Relaxed structures: I4/mmm HfH2(101) on I41/amd Sn(101)

12 cells of HfH2(101) on 6 of Sn(101), with [010] along [31-3]; the film is strained by +1.9% and −0.1% in the plane and −0.9% along its normal. The learned potential PET-MAD placed the film on the substrate, for up to three pairs of terminations. DFT then relaxed up to 6 Å on each side of the interface, with the rest of the substrate held and the rest of the film rigid, and the same atoms of each slab alone.

The interface (96 H, 48 Hf and 60 Sn atoms), relaxed in r2SCAN+rVV10:
204
Lattice="5.5704 8.7727 0 -7.7005 8.7727 0 0 0 38.4" pbc="T T F"
Sn 0.109 3.974 7.675
Sn -3.741 8.36 7.675
Sn 0.682 8.36 7.675
Sn 5.106 8.36 7.675
Sn -3.168 12.746 7.675
Sn 1.256 12.746 7.675
Sn -2.131 5.889 8.28
Sn 2.292 5.889 8.28
Sn -5.982 10.275 8.28
Sn -1.558 10.275 8.28
Sn 2.866 10.275 8.28
Sn -0.985 14.661 8.28
Sn -1.006 2.998 10.343
Sn -4.857 7.385 10.343
Sn -0.433 7.385 10.343
Sn 3.991 7.385 10.343
Sn -4.283 11.771 10.343
Sn 0.14 11.771 10.343
Sn -3.209 4.948 11.008
Sn 1.215 4.948 11.008
Sn -7.059 9.334 11.008
Sn -2.635 9.334 11.008
Sn 1.788 9.334 11.008
Sn -2.062 13.72 11.008
Sn -1.557 6.4 13.137
Sn 2.867 6.4 13.137
Sn -5.407 10.786 13.137
Sn -0.983 10.786 13.137
Sn 3.44 10.786 13.137
Sn -0.41 15.172 13.137
Sn 0.082 3.955 13.836
Sn -3.769 8.341 13.836
Sn 0.655 8.341 13.836
Sn 5.079 8.341 13.836
Sn -3.195 12.727 13.836
Sn 1.228 12.727 13.836
Sn -6.444 9.916 16.223
Sn 2.983 9.736 16.291
Sn -0.022 10.268 16.339
Sn 1.295 6.738 16.429
Sn -5.601 6.946 16.37
Sn -1.766 7.217 16.402
Sn -3.19 9.952 16.376
Sn -5.014 12.799 16.384
Sn -1.532 12.961 16.367
Sn -3.454 4.738 16.489
Sn -3.265 15.733 16.479
Sn -0.798 3.406 16.55
Sn -5.193 7.067 19.337
Sn -6.783 9.884 19.295
Sn 3.217 9.946 19.325
Sn -0.111 9.954 19.337
Sn 1.658 12.793 19.331
Sn -1.6 12.906 19.349
Sn -0.43 4.138 19.367
Sn -1.928 6.95 19.364
Sn 1.383 7.09 19.369
Sn -3.415 9.948 19.354
Sn -4.868 12.81 19.357
Sn -2.985 15.85 19.392
H -2.245 3.117 21.46
H 1.084 3.114 21.475
H -3.696 6.036 21.477
H -0.374 6.04 21.5
H 2.94 6.052 21.471
H -5.151 8.972 21.481
H -1.835 8.969 21.473
H 1.474 8.974 21.484
H 4.795 8.975 21.495
H -3.304 11.896 21.493
H 0.006 11.896 21.485
H -1.441 14.825 21.477
Hf -0.609 2.14 21.849
Hf -3.52 7.981 21.847
Hf -2.07 5.049 21.859
Hf 1.26 5.058 21.859
Hf -6.839 7.993 21.858
Hf -0.211 7.982 21.869
Hf 3.104 7.995 21.872
Hf -4.99 10.902 21.869
Hf -1.679 10.911 21.868
Hf 1.635 10.911 21.87
Hf -3.133 13.839 21.855
Hf 0.181 13.838 21.856
H -0.413 4.066 22.624
H -5.192 6.997 22.624
H -1.879 6.988 22.626
H 1.442 6.993 22.63
H -6.659 9.919 22.627
H -3.34 9.91 22.628
H -0.026 9.919 22.632
H 3.294 9.925 22.628
H -4.797 12.842 22.628
H -1.486 12.846 22.627
H 1.833 12.844 22.625
H -2.941 15.773 22.628
H -0.494 2.094 23.93
H -1.953 5.019 23.933
H 1.364 5.018 23.935
H -6.733 7.944 23.936
H -3.415 7.942 23.931
H -0.098 7.943 23.939
H 3.221 7.946 23.942
H -4.876 10.866 23.937
H -1.561 10.867 23.938
H 1.757 10.869 23.94
H -3.019 13.793 23.934
H 0.297 13.792 23.932
Hf -0.319 4.035 24.622
Hf -5.097 6.96 24.622
Hf -1.781 6.958 24.623
Hf 1.538 6.96 24.626
Hf -6.562 9.884 24.625
Hf -3.243 9.882 24.626
Hf 0.073 9.886 24.63
Hf 3.393 9.888 24.625
Hf -4.701 12.808 24.624
Hf -1.385 12.809 24.623
Hf 1.932 12.81 24.623
Hf -2.845 15.733 24.625
H -1.96 3.029 25.277
H 1.359 3.027 25.277
H -0.102 5.949 25.276
H -3.421 5.95 25.276
H 3.216 5.951 25.277
H -4.882 8.873 25.276
H -1.565 8.873 25.278
H 1.754 8.875 25.278
H 5.071 8.875 25.276
H -3.024 11.797 25.277
H 0.293 11.801 25.278
H -1.167 14.724 25.276
H -3.393 3.919 26.655
H -0.075 3.919 26.655
H -4.854 6.843 26.655
H -1.536 6.843 26.655
H 1.782 6.843 26.655
H -6.315 9.768 26.655
H -2.997 9.768 26.655
H 0.321 9.768 26.655
H 3.639 9.768 26.655
H -4.458 12.692 26.655
H -1.14 12.692 26.655
H -2.601 15.616 26.655
Hf -1.735 2.918 27.3
Hf 1.583 2.918 27.3
Hf -3.196 5.842 27.3
Hf 0.122 5.842 27.3
Hf 3.44 5.842 27.3
Hf -4.656 8.766 27.3
Hf -1.339 8.766 27.3
Hf 1.979 8.766 27.3
Hf 5.297 8.766 27.3
Hf -2.8 11.69 27.3
Hf 0.518 11.69 27.3
Hf -0.943 14.615 27.3
H -0.078 1.912 28.018
H -1.539 4.836 28.018
H 1.779 4.836 28.018
H -6.318 7.76 28.018
H -3 7.761 28.018
H 0.318 7.761 28.018
H 3.635 7.76 28.018
H -4.461 10.685 28.018
H -1.143 10.685 28.018
H 2.174 10.685 28.018
H -2.604 13.609 28.018
H 0.714 13.609 28.018
H -1.521 2.793 29.369
H -2.982 5.717 29.369
H 0.336 5.717 29.369
H -4.443 8.642 29.369
H -1.125 8.642 29.369
H 2.193 8.642 29.369
H -5.904 11.566 29.369
H -2.586 11.566 29.369
H 0.732 11.566 29.369
H -4.047 14.49 29.369
H -0.729 14.49 29.369
H -2.19 17.414 29.369
Hf 0.151 1.783 30.025
Hf -1.31 4.707 30.025
Hf 2.007 4.707 30.025
Hf -6.089 7.632 30.025
Hf -2.771 7.632 30.025
Hf 0.547 7.632 30.025
Hf 3.864 7.632 30.025
Hf -4.232 10.556 30.025
Hf -0.914 10.556 30.025
Hf 2.403 10.556 30.025
Hf -2.375 13.48 30.025
Hf 0.943 13.48 30.025
H -3.005 3.721 30.815
H 0.313 3.721 30.815
H -4.465 6.646 30.815
H -1.148 6.646 30.815
H 2.17 6.646 30.815
H -5.926 9.57 30.815
H -2.609 9.57 30.815
H 0.709 9.57 30.815
H 4.027 9.57 30.815
H -4.069 12.494 30.815
H -0.752 12.494 30.815
H -2.213 15.418 30.815

The strained slab of I4/mmm HfH2(101) alone (96 H and 48 Hf atoms), relaxed in r2SCAN+rVV10:
144
Lattice="5.5704 8.7727 0 -7.7005 8.7727 0 0 0 23.04" pbc="T T F"
H -2.592 3.297 6.696
H 0.726 3.297 6.696
H -4.053 6.221 6.696
H -0.735 6.222 6.696
H 2.583 6.221 6.696
H -5.513 9.146 6.696
H -2.196 9.146 6.696
H 1.122 9.146 6.696
H 4.44 9.146 6.696
H -3.657 12.07 6.696
H -0.339 12.07 6.696
H -1.8 14.994 6.696
Hf -0.977 2.318 7.538
Hf -2.438 5.242 7.538
Hf 0.879 5.242 7.538
Hf -3.899 8.166 7.538
Hf -0.582 8.166 7.538
Hf 2.736 8.166 7.538
Hf -5.36 11.091 7.538
Hf -2.042 11.091 7.538
Hf 1.275 11.09 7.538
Hf -3.503 14.015 7.538
Hf -0.186 14.014 7.538
Hf -1.647 16.939 7.538
H 0.704 1.303 8.123
H -0.757 4.227 8.123
H 2.561 4.227 8.123
H -5.536 7.151 8.123
H -2.218 7.151 8.123
H 1.1 7.152 8.123
H 4.418 7.151 8.123
H -3.679 10.076 8.123
H -0.361 10.076 8.123
H 2.957 10.075 8.123
H -1.822 13 8.123
H 1.496 13 8.123
H -0.684 2.175 9.492
H -2.145 5.099 9.492
H 1.173 5.099 9.492
H -6.924 8.023 9.492
H -3.606 8.023 9.492
H -0.288 8.024 9.492
H 3.03 8.024 9.492
H -5.067 10.948 9.492
H -1.749 10.948 9.492
H 1.569 10.948 9.492
H -3.21 13.872 9.492
H 0.108 13.872 9.492
Hf -0.448 4.079 10.188
Hf -5.227 7.003 10.188
Hf -1.909 7.003 10.188
Hf 1.409 7.003 10.188
Hf -6.688 9.927 10.188
Hf -3.37 9.927 10.188
Hf -0.052 9.928 10.188
Hf 3.266 9.927 10.188
Hf -4.831 12.852 10.188
Hf -1.513 12.852 10.188
Hf 1.805 12.852 10.188
Hf -2.974 15.776 10.188
H -2.095 3.073 10.843
H 1.222 3.073 10.843
H -3.556 5.997 10.843
H -0.239 5.997 10.843
H 3.079 5.997 10.843
H -5.017 8.921 10.843
H -1.7 8.921 10.843
H 1.618 8.921 10.843
H 4.936 8.921 10.843
H -3.161 11.845 10.843
H 0.157 11.846 10.843
H -1.304 14.77 10.843
H -0.151 3.945 12.202
H -4.93 6.87 12.202
H -1.612 6.87 12.202
H 1.705 6.87 12.202
H -6.391 9.794 12.202
H -3.073 9.794 12.202
H 0.244 9.794 12.202
H 3.562 9.794 12.202
H -4.534 12.718 12.202
H -1.217 12.718 12.202
H 2.101 12.718 12.202
H -2.677 15.642 12.202
Hf -1.811 2.944 12.848
Hf 1.507 2.944 12.848
Hf -3.272 5.868 12.848
Hf 0.046 5.868 12.848
Hf 3.364 5.868 12.848
Hf -4.733 8.793 12.848
Hf -1.415 8.793 12.848
Hf 1.903 8.793 12.848
Hf 5.221 8.793 12.848
Hf -2.876 11.717 12.848
Hf 0.442 11.717 12.848
Hf -1.019 14.641 12.848
H -0.155 1.938 13.566
H -1.615 4.863 13.566
H 1.702 4.863 13.566
H -6.394 7.787 13.566
H -3.076 7.787 13.566
H 0.241 7.787 13.566
H 3.559 7.787 13.566
H -4.537 10.711 13.566
H -1.22 10.711 13.566
H 2.098 10.711 13.566
H -2.68 13.635 13.566
H 0.637 13.635 13.566
H -1.597 2.82 14.916
H 1.721 2.82 14.916
H -3.058 5.744 14.916
H 0.26 5.744 14.916
H 3.577 5.744 14.916
H -4.519 8.668 14.916
H -1.201 8.668 14.916
H 2.117 8.668 14.916
H 5.434 8.668 14.916
H -2.662 11.592 14.916
H 0.656 11.592 14.916
H -0.805 14.517 14.916
Hf 0.074 1.81 15.572
Hf -1.387 4.734 15.572
Hf 1.931 4.734 15.572
Hf -6.165 7.658 15.572
Hf -2.847 7.658 15.572
Hf 0.47 7.658 15.572
Hf 3.788 7.658 15.572
Hf -4.308 10.582 15.572
Hf -0.991 10.582 15.572
Hf 2.327 10.582 15.572
Hf -2.451 13.507 15.572
Hf 0.866 13.507 15.572
H -3.081 3.748 16.362
H 0.237 3.748 16.362
H -4.542 6.672 16.362
H -1.224 6.672 16.362
H 2.094 6.672 16.362
H -6.003 9.596 16.362
H -2.685 9.596 16.362
H 0.633 9.596 16.362
H 3.951 9.596 16.362
H -4.146 12.52 16.362
H -0.828 12.52 16.362
H -2.289 15.445 16.362
